Relaxed surfaces of Ra2WO5 (Pnma)

Miller indices refer to the conventional cell with roughly a = 7.5 Å, b = 5.8 Å, c = 11.8 Å. A slab's termination, or an adsorbate's site, needn't be the most stable one. Unless it was free, the lattice is the bulk crystal's, which may come from another functional.

A (101) slab (40 O, 16 Ra and 8 W atoms), relaxed in r2SCAN:
64
Lattice="5.8277 0 0 0 14.0547 0 0 0 27.7766" pbc="T T F"
O 0.05 13.764 8.059
O 2.864 13.764 8.059
Ra 4.371 6.471 8.298
O 1.457 6.633 8.431
Ra 4.371 1.867 9.06
W 1.457 13.861 9.156
O 4.371 8.986 9.407
Ra 1.457 9.152 9.45
O 1.457 1.62 9.453
O 0.043 4.494 9.513
O 2.87 4.494 9.513
Ra 4.371 11.905 9.482
O 1.457 11.943 9.608
W 1.457 5.527 9.972
O 2.972 7.028 10.617
O 5.769 7.028 10.617
O 2.959 13.905 10.807
O 5.782 13.905 10.807
W 4.371 8.37 11.268
O 4.371 1.95 11.791
O 1.457 5.16 11.789
O 2.996 9.501 11.755
O 5.746 9.501 11.755
Ra 4.371 4.727 12.012
Ra 1.457 2.137 12.186
W 4.371 0.07 12.278
Ra 1.457 12.021 12.258
O 4.371 12.23 12.337
O 4.371 7.443 12.941
Ra 1.457 7.591 13.268
O 3 0.25 13.51
O 5.741 0.25 13.51
O 0.086 3.817 14.266
O 2.828 3.817 14.266
Ra 4.371 10.53 14.509
O 1.457 10.678 14.836
O 1.457 5.891 15.439
W 1.457 3.997 15.498
Ra 4.371 6.101 15.519
Ra 4.371 1.93 15.59
Ra 1.457 13.395 15.765
O 1.457 2.117 15.986
O 0.082 8.62 16.021
O 2.832 8.62 16.021
O 4.371 12.962 15.987
W 1.457 9.752 16.509
O 0.045 4.217 16.97
O 2.869 4.217 16.97
O 0.058 11.094 17.16
O 2.856 11.094 17.16
W 4.371 12.595 17.805
O 4.371 6.179 18.168
O 4.371 2.447 18.323
Ra 1.457 6.216 18.294
Ra 4.371 8.969 18.327
O 2.957 13.627 18.264
O 5.784 13.627 18.264
O 1.457 9.136 18.37
W 4.371 4.261 18.621
Ra 1.457 2.2 18.717
O 4.371 11.488 19.345
Ra 1.457 11.651 19.478
O 2.964 4.358 19.718
O 5.778 4.358 19.718

A (001) slab (20 O, 8 Ra and 4 W atoms), relaxed in r2SCAN:
32
Lattice="5.8277 0 0 0 7.5602 0 0 0 26.9255" pbc="T T F"
Ra 1.457 4.129 8.119
O 4.371 3.855 8.281
O 3.02 6.143 9.143
O 5.722 6.143 9.143
Ra 4.371 1.214 9.514
O 1.457 1.835 9.469
W 4.371 5.054 9.735
O 0.01 3.808 10.528
O 2.904 3.808 10.528
W 1.457 2.446 11.263
O 4.371 5.857 11.515
Ra 1.457 6.237 11.508
O 0.076 1.37 11.824
O 2.838 1.37 11.824
O 1.457 3.58 12.758
Ra 4.371 3.625 13.042
Ra 4.371 7.405 13.884
O 1.457 7.36 14.167
O 0.076 5.15 15.101
O 2.838 5.15 15.101
O 4.371 2.077 15.41
Ra 1.457 2.457 15.417
W 1.457 6.226 15.662
O 0.01 0.028 16.398
O 2.904 0.028 16.398
W 4.371 1.274 17.191
Ra 4.371 4.994 17.412
O 1.457 5.615 17.457
O 3.02 2.362 17.783
O 5.722 2.362 17.783
O 4.371 0.075 18.644
Ra 1.457 0.349 18.806

A (111) slab (60 O, 24 Ra and 12 W atoms), relaxed in r2SCAN with the first 38 atoms held:
96
Lattice="9.5456 0 0 3.5578 12.7155 0 0 0 28.8222" pbc="T T F"
Ra 8.767 1.918 12.187
Ra 4.624 10.832 12.233
Ra 4.921 0.208 12.288
O 4.773 5.52 12.261
Ra 10.324 9.123 12.334
O 11.324 11.878 12.261
O 4.008 2.967 12.608
O 7.612 10.263 12.623
Ra 7.618 6.309 12.948
O 6.603 3.69 13.177
O 10.606 6.464 13.62
W 4.918 4.082 13.795
O 10.002 3.795 13.94
O 7.002 0.808 14.243
Ra 3.772 7.5 14.179
O 12.083 10.068 14.158
O 3.609 12.606 14.173
O 2.994 4.682 14.411
O 9.546 11.04 14.411
W 11.47 11.9 14.363
W 7.622 10.181 14.459
Ra 2.215 1.865 14.644
O 8.532 8.557 14.579
O 5.936 9.474 14.649
O 7.008 12.012 14.664
O 5.532 5.569 14.882
W 10.615 5.283 15.028
O 4.928 2.901 15.202
O 8.93 5.675 15.646
Ra 7.915 3.055 15.874
O 1.98 6.397 16.215
O 11.479 11.817 16.199
Ra 5.209 0.242 16.488
Ra 10.612 9.156 16.534
O 1.215 3.845 16.561
Ra 6.766 7.447 16.635
O 7.767 10.202 16.561
Ra 4.921 11.248 16.589
O 1.449 0.671 8.193
Ra 4.159 10.951 8.183
Ra 8.823 2.05 8.263
O 11.256 12.146 8.271
O 7.503 4.588 8.415
O 10.043 5.37 8.729
Ra 11.579 7.594 8.889
O 4.82 8.279 9.39
W 8.455 5.612 9.572
O 3.927 5.689 9.681
O 3.713 1.507 9.817
O 5.961 11.634 9.911
W 2.075 0.846 9.997
O 9.063 7.386 10.017
Ra 7.359 9.455 10.013
O 11.896 10.163 10.022
O 1.036 2.413 10.147
W 11.13 11.948 10.087
Ra 5.492 3.539 10.194
O 6.643 6.295 10.245
O 6.979 1.068 10.342
O 12.96 12.601 10.267
O 9.463 11.179 10.383
W 4.774 7.021 10.737
O 8.697 4.596 11.021
O 3.076 7.517 11.386
Ra 2.039 4.634 11.583
O 2.029 0.653 11.87
O 5.681 8.074 11.993
O 0.434 1.202 16.872
O 4.129 8.259 17.147
Ra 4.074 4.547 17.209
O 2.988 1.871 17.414
O 7.099 4.924 17.893
W 1.268 2.331 18.131
O 6.269 2.346 18.096
O 8.479 8.355 18.481
O 9.584 10.968 18.518
O 9.064 3.021 18.596
Ra 9.999 5.698 18.555
O 6.996 11.812 18.621
O 5.94 9.33 18.734
W 7.969 10.181 18.692
Ra 8.081 0.364 18.936
O 11.711 8.074 18.942
W 3.83 8.702 18.901
O 2.183 3.676 19.122
O 3.494 10.495 19.109
W 7.038 3.775 19.437
O 1.295 1.051 19.489
Ra 4.2 1.951 19.904
O 5.382 4.337 19.903
O 8.068 4.95 20.412
O 4.451 7.857 20.366
O 7.063 2.27 20.522
O 7.804 10.062 20.518
Ra 6.964 7.348 20.586
Ra 5.479 11.382 20.602

A (010) slab (40 O, 16 Ra and 8 W atoms), relaxed in r2SCAN with the first 26 atoms held:
64
Lattice="7.5602 0 0 0 11.8482 0 0 0 27.5753" pbc="T T F"
W 1.306 0.784 12.331
Ra 5.09 0.985 12.331
O 0.157 2.253 12.331
O 3.937 3.671 12.331
Ra 1.31 4.939 12.331
W 5.086 5.141 12.331
O 5.861 6.921 12.331
Ra 3.64 8.465 12.331
Ra 7.42 9.307 12.331
O 2.081 10.851 12.331
O 2.376 1.373 13.703
O 6.156 4.551 13.703
O 0 0 13.788
O 3.78 5.924 13.788
O 1.404 7.297 13.872
O 5.184 10.475 13.872
O 5.479 0.997 15.245
Ra 0.14 2.541 15.245
Ra 3.92 3.383 15.245
O 1.699 4.927 15.245
W 2.474 6.708 15.245
Ra 6.25 6.909 15.245
O 3.623 8.177 15.245
O 7.403 9.596 15.245
Ra 2.47 10.863 15.245
W 6.254 11.065 15.245
O 4.789 10.985 8.03
O 1.013 7.315 8.11
O 7.529 11.375 8.198
O 3.64 5.965 8.354
Ra 2.338 10.652 9.245
W 6.056 11.352 9.208
W 2.192 6.746 9.29
Ra 5.841 7.163 9.35
Ra 3.833 3.636 9.505
O 5.423 1.191 9.606
Ra 0.14 2.641 9.637
O 1.548 4.909 9.609
O 3.297 8.275 9.558
O 5.664 9.956 10.339
O 2.311 1.378 10.874
O 6.111 4.517 10.876
O 1.251 7.292 10.856
O 7.505 11.838 10.894
O 3.798 5.927 11.066
O 7.543 0.003 16.51
O 2.529 1.368 16.719
O 3.835 5.914 16.681
O 1.469 7.302 16.702
O 5.229 10.442 16.699
O 5.676 4.032 17.236
Ra 3.64 8.565 17.939
O 0.483 2.351 18.018
O 5.917 7.115 17.97
O 2.232 10.833 17.967
Ra 7.508 9.56 18.07
Ra 5.499 1.239 18.225
W 1.588 0.822 18.285
Ra 1.442 4.728 18.33
W 5.284 5.428 18.367
O 0.14 0.041 19.221
O 3.811 5.451 19.377
O 2.767 1.391 19.466
O 6.551 5.06 19.545

A (111) slab (60 O, 24 Ra and 12 W atoms), relaxed in r2SCAN with the first 37 atoms held:
96
Lattice="9.5456 0 0 3.5578 12.7155 0 0 0 28.7766" pbc="T T F"
Ra 2.779 3.593 12.215
O 1.779 0.838 12.288
Ra 8.479 1.884 12.316
O 8.331 7.195 12.288
Ra 8.182 12.507 12.261
Ra 4.336 10.798 12.362
O 7.566 4.643 12.635
O 11.17 11.939 12.651
Ra 11.176 7.985 12.976
O 10.161 5.365 13.204
O 4.618 8.139 13.648
W 8.476 5.757 13.822
O 4.014 5.471 13.968
O 3.609 1.566 14.201
Ra 7.33 9.175 14.206
O 6.096 11.744 14.186
O 1.014 2.483 14.271
O 0 0 14.439
W 1.924 0.859 14.391
O 6.552 6.358 14.439
W 11.179 11.856 14.487
O 12.09 10.232 14.607
O 7.008 0.972 14.692
Ra 5.773 3.54 14.671
O 9.494 11.15 14.677
O 9.09 7.245 14.91
W 4.628 6.958 15.055
O 8.485 4.576 15.23
O 2.942 7.35 15.673
Ra 1.927 4.731 15.902
O 1.934 0.777 16.227
O 5.538 8.073 16.242
Ra 8.767 1.918 16.516
Ra 4.921 0.208 16.617
O 4.773 5.52 16.589
Ra 4.624 10.832 16.561
O 11.324 11.878 16.589
O 5.074 2.425 8.179
Ra 7.747 12.588 8.202
O 1.682 1.076 8.323
Ra 8.566 1.517 8.26
O 10.94 6.305 8.322
O 11.981 8.993 8.331
Ra 3.014 4.163 8.366
O 4.049 6.827 8.789
Ra 5.327 9.209 8.953
W 2.414 7.437 9.351
O 8.26 10.092 9.438
O 6.257 0.633 9.65
O 7.376 7.438 9.723
O 7.361 3.19 9.751
W 5.686 2.532 9.983
Ra 10.942 10.755 10.068
O 5.937 11.873 10.094
W 1.71 0.901 10.207
O 10.042 8.111 10.239
O 9.47 0.203 10.261
O 3.528 1.569 10.268
O 0.976 2.714 10.297
O 4.731 4.09 10.256
Ra 9.169 5.438 10.34
O 3.286 8.735 10.746
W 8.254 8.77 10.736
O 2.372 6.165 10.819
O 6.564 9.243 11.46
Ra 5.437 6.497 11.578
O 5.716 2.175 11.804
O 9.134 9.812 12.044
Ra 10.507 9.132 16.606
O 3.84 2.945 16.912
Ra 7.474 6.38 17.248
O 7.926 9.344 17.205
O 6.442 3.55 17.469
O 10.261 6.429 17.773
W 4.736 4.091 18.129
O 6.973 0.818 18.513
O 3.562 12.691 18.499
O 2.907 4.894 18.562
O 12.1 10.068 18.568
O 9.572 10.885 18.641
O 7.007 11.877 18.613
Ra 4.047 7.503 18.694
O 10.156 3.606 18.843
W 7.569 10.145 18.808
W 11.446 11.936 18.757
O 5.896 9.474 18.886
Ra 2.331 1.569 18.992
O 5.619 5.418 19.151
W 10.534 5.443 19.247
O 4.679 2.904 19.509
Ra 7.373 3.173 19.96
O 8.901 5.548 19.982
O 1.863 6.555 20.39
O 8.125 9.403 20.356
O 11.395 11.847 20.543
Ra 10.595 9.336 20.773

A (011) slab (40 O, 16 Ra and 8 W atoms), relaxed in r2SCAN with the first 24 atoms held:
64
Lattice="7.5602 0 0 0 13.2038 0 0 0 26.3787" pbc="T T F"
O 2.376 1.269 11.291
O 1.404 7.871 11.291
Ra 1.31 5.075 11.633
Ra 2.47 11.677 11.633
W 5.086 5.256 11.722
W 6.254 11.858 11.722
O 5.479 0.252 12.508
O 5.861 6.854 12.508
O 6.156 4.121 12.693
O 5.184 10.723 12.693
Ra 0.14 1.637 13.189
Ra 3.64 8.239 13.189
O 3.78 5.316 13.375
O 0 11.918 13.375
Ra 3.92 2.393 13.561
Ra 7.42 8.995 13.561
O 1.404 6.51 14.057
O 2.376 13.112 14.057
O 1.699 3.778 14.242
O 2.081 10.38 14.242
W 2.474 5.376 15.028
W 1.306 11.978 15.028
Ra 6.25 5.557 15.117
Ra 5.09 12.158 15.117
Ra 3.733 10.7 8.326
O 0.043 1.008 8.438
O 3.912 7.832 8.408
Ra 3.744 5.041 8.512
Ra 0 11.686 8.57
O 2.611 2.428 8.727
O 1.517 9.258 8.788
O 1.674 6.419 9.061
O 2.209 12.78 9.114
W 1.447 1.427 9.656
W 2.463 7.968 9.732
Ra 5.323 1.633 9.981
Ra 6.269 8.029 9.98
O 5.205 11.977 10.143
O 6.109 5.372 10.2
O 0.32 2.638 10.47
O 3.626 9.323 10.509
O 3.764 6.563 10.817
O 7.554 13.063 10.879
O 3.982 3.905 11.019
O 7.295 10.435 11.043
O 3.601 6.858 15.51
O 0.253 0.26 15.691
O 3.76 4.128 15.769
O 7.481 10.827 15.894
O 4.475 1.38 16.143
O 4.699 9.777 16.286
O 7.005 7.91 16.35
O 1.408 5.387 16.506
O 2.339 11.873 16.544
O 6.544 3.423 16.848
Ra 2.241 8.513 16.906
Ra 1.717 2.776 17.003
W 5.863 8.9 17.338
W 5.312 2.269 17.462
O 4.764 7.863 18.219
Ra 0.282 12.19 18.185
O 6.243 1.075 18.403
O 4.052 2.904 18.516
O 6.738 9.864 18.566

A (210) slab (80 O, 32 Ra and 16 W atoms), relaxed in r2SCAN with the first 50 atoms held:
128
Lattice="11.8482 0 0 0 13.8925 0 0 0 29.3292" pbc="T T F"
O 3.671 0.749 12.418
O 2.253 7.696 12.418
O 7.297 5.724 12.625
O 10.475 12.67 12.625
W 6.708 3.99 12.776
Ra 10.863 3.992 12.772
Ra 6.909 10.939 12.772
W 11.065 10.937 12.776
O 5.924 2.057 13.079
O 0 9.003 13.079
Ra 0.985 0.122 13.385
W 5.141 0.124 13.382
W 0.784 7.07 13.382
Ra 4.939 7.068 13.385
O 1.373 5.337 13.533
O 4.551 12.283 13.533
O 8.177 3.365 13.74
O 9.596 10.311 13.74
Ra 3.383 3.203 13.989
O 10.851 6.648 14.032
Ra 2.541 10.149 13.989
O 6.921 13.595 14.032
O 10.475 1.364 14.303
O 7.297 8.31 14.303
O 5.924 4.502 14.665
O 0 11.448 14.665
O 4.551 0.693 15.027
O 1.373 7.639 15.027
O 0.997 2.355 15.297
Ra 8.465 5.8 15.34
O 4.927 9.301 15.297
Ra 9.307 12.746 15.34
O 3.671 5.638 15.589
O 2.253 12.585 15.589
O 10.475 3.667 15.796
O 7.297 10.613 15.796
Ra 6.909 1.935 15.944
W 11.065 1.933 15.947
W 6.708 8.879 15.947
Ra 10.863 8.882 15.944
O 0 0 16.25
O 5.924 6.946 16.25
Ra 0.985 5.011 16.557
W 5.141 5.013 16.553
W 0.784 11.959 16.553
Ra 4.939 11.957 16.557
O 4.551 3.279 16.704
O 1.373 10.226 16.704
O 9.596 1.308 16.911
O 8.177 8.254 16.911
O 9.84 5.594 8.008
O 7.932 12.54 8.008
O 0.148 2.664 8.536
O 5.776 9.611 8.536
Ra 9.472 2.897 8.812
Ra 8.3 9.843 8.812
O 0.586 6.224 8.863
O 5.338 13.17 8.863
W 10.74 6.193 9.434
W 7.032 13.139 9.434
O 2.626 2.687 9.49
O 3.298 9.634 9.49
O 7.748 0.904 9.566
O 10.025 7.85 9.566
Ra 6.957 5.953 9.942
Ra 10.816 12.899 9.942
O 1.383 0.2 9.97
W 0.998 1.995 9.972
O 4.541 7.147 9.97
W 4.926 8.942 9.972
Ra 5.038 1.995 10.368
Ra 0.887 8.941 10.368
O 9.901 4.93 10.486
O 7.871 11.876 10.486
O 10.924 1.499 10.615
O 6.849 8.445 10.615
Ra 2.427 5.317 10.68
Ra 3.497 12.263 10.68
O 7.336 3.453 11.097
O 10.436 10.399 11.097
O 11.771 6.62 11.41
O 6.001 13.567 11.41
O 1.132 2.904 11.574
O 4.792 9.851 11.574
O 4.967 4.426 11.947
O 0.958 11.372 11.947
Ra 8.534 1.017 12.365
Ra 9.238 7.963 12.365
O 6.928 4.586 17.111
O 10.844 11.532 17.111
Ra 2.525 1.119 17.184
Ra 3.399 8.066 17.184
O 10.621 6.359 17.385
O 7.151 13.305 17.385
O 11.839 2.322 17.703
O 5.933 9.268 17.703
O 4.611 5.527 18.223
O 1.313 12.474 18.223
O 4.917 0.425 18.322
O 1.007 7.371 18.322
O 2.36 3.498 18.5
O 3.564 10.444 18.5
Ra 9.606 3.811 18.739
Ra 8.166 10.758 18.739
O 7.292 1.906 18.782
O 10.48 8.853 18.782
W 6.787 0.204 19.1
Ra 10.91 0.15 19.083
Ra 6.862 7.097 19.083
W 10.985 7.151 19.1
O 0.255 4.739 19.367
O 5.669 11.686 19.367
Ra 4.724 2.959 19.553
Ra 1.2 9.905 19.553
O 1.766 1.263 19.77
W 1.072 3.047 19.844
O 9.502 6.332 19.789
O 4.158 8.209 19.77
W 4.852 9.993 19.844
O 8.27 13.278 19.789
O 11.255 2.425 20.369
O 6.518 9.371 20.369
Ra 2.293 6.221 20.48
Ra 3.631 13.167 20.48
O 5.869 0.525 20.678
O 0.055 7.472 20.678
O 2.047 3.627 21.229
O 3.877 10.573 21.229

A (011) slab (40 O, 16 Ra and 8 W atoms), relaxed in r2SCAN with the first 24 atoms held:
64
Lattice="7.5602 0 0 0 13.2038 0 0 0 26.1927" pbc="T T F"
O 2.376 1.269 11.105
O 1.404 7.871 11.105
Ra 1.31 5.075 11.447
Ra 2.47 11.677 11.447
W 5.086 5.256 11.536
W 6.254 11.858 11.536
O 5.479 0.252 12.322
O 5.861 6.854 12.322
O 6.156 4.121 12.508
O 5.184 10.723 12.508
Ra 0.14 1.637 13.003
Ra 3.64 8.239 13.003
O 3.78 5.316 13.189
O 0 11.918 13.189
Ra 3.92 2.393 13.375
Ra 7.42 8.995 13.375
O 1.404 6.51 13.871
O 2.376 13.112 13.871
O 1.699 3.778 14.057
O 2.081 10.38 14.057
W 2.474 5.376 14.842
W 1.306 11.978 14.842
Ra 6.25 5.557 14.931
Ra 5.09 12.158 14.931
Ra 3.644 5.058 8.312
Ra 0.136 11.66 8.312
O 7.449 1.062 8.361
O 3.891 7.664 8.361
O 2.377 2.63 8.627
O 1.403 9.232 8.627
O 1.661 6.404 9.018
O 2.119 13.006 9.018
W 1.33 1.467 9.511
W 2.45 8.069 9.511
Ra 5.122 1.529 9.701
Ra 6.218 8.131 9.701
O 6.078 5.361 10.025
O 5.262 11.963 10.025
O 0.162 2.541 10.542
O 3.618 9.143 10.542
O 3.736 6.407 10.831
O 0.044 13.009 10.831
O 4.01 3.782 11.028
O 7.33 10.384 11.028
O 0.249 0.203 15.656
O 3.531 6.805 15.656
O 3.786 4.151 15.837
O 7.554 10.753 15.837
O 4.382 1.334 16.116
O 6.959 7.936 16.116
O 1.409 5.234 16.384
O 2.371 11.836 16.384
Ra 1.599 2.479 16.478
Ra 2.181 9.081 16.478
O 6.463 3.361 16.874
O 4.878 9.963 16.874
W 5.204 2.216 17.427
W 6.136 8.818 17.427
Ra 3.554 5.555 18.014
Ra 0.226 12.157 18.014
O 6.081 1.003 18.381
O 5.259 7.605 18.381
O 3.95 2.932 18.495
O 7.39 9.534 18.495
